Relaxed surfaces of W2Re2O13 (C2)

Miller indices refer to the conventional cell with roughly a = 9.3 Å, b = 5.4 Å, c = 10.8 Å, beta = 109.0°. A slab's termination, or an adsorbate's site, needn't be the most stable one. Unless it was free, the lattice is the bulk crystal's, which may come from another functional.

A (001) slab (39 O, 6 Re and 6 W atoms), relaxed in r2SCAN+rVV10+U with the first 19 atoms held:
51
Lattice="5.3524 0 0 -2.6762 4.8148 0 0 0 42.9072" pbc="T T F"
O 0.031 4.808 16.515
O 2.707 3.211 16.881
O -0.5 2.006 17.988
Re 3.417 2.799 18.369
O 1.355 3.985 19.14
O 2.53 1.543 19.29
O -1.378 4.142 19.386
W 0.381 4.726 20.354
O 4.286 0.812 21.26
O 0.2 3.204 21.454
O 1.61 0.781 21.647
W 0.381 1.682 22.553
O 3.974 2.266 23.522
O 5.206 0.051 23.617
O 1.355 2.422 23.768
Re -1.935 3.609 24.538
O -0.5 4.402 24.919
O 2.707 3.197 26.026
O 0.031 1.6 26.393
O 2.683 0.098 7.492
O 2.236 3.608 8.214
Re 0.805 4.257 8.827
O -0.012 2.82 9.541
O 1.442 0.464 9.871
O 4.058 0.648 9.992
W 0.426 1.404 10.899
O 1.61 2.43 11.737
O -1.066 2.485 11.968
O 0.146 0.062 12.2
W 3.1 3.215 13.06
O 2.696 1.442 13.95
O 1.387 3.624 14.179
O -1.223 3.83 14.297
Re 3.499 0.258 15.035
O -0.427 1.064 15.42
O 2.25 0.529 27.487
Re 0.823 1.335 27.872
O -1.223 2.577 28.611
O 1.387 2.784 28.729
O 0.02 0.151 28.957
W 3.1 3.193 29.847
O 2.822 1.531 30.707
O -1.066 3.923 30.939
O 1.61 3.978 31.17
W 3.102 0.189 32.008
O 1.382 0.945 32.915
O 4.118 1.129 33.036
O -0.012 3.588 33.366
Re 0.805 2.151 34.08
O 2.236 2.8 34.693
O 0.007 1.495 35.415
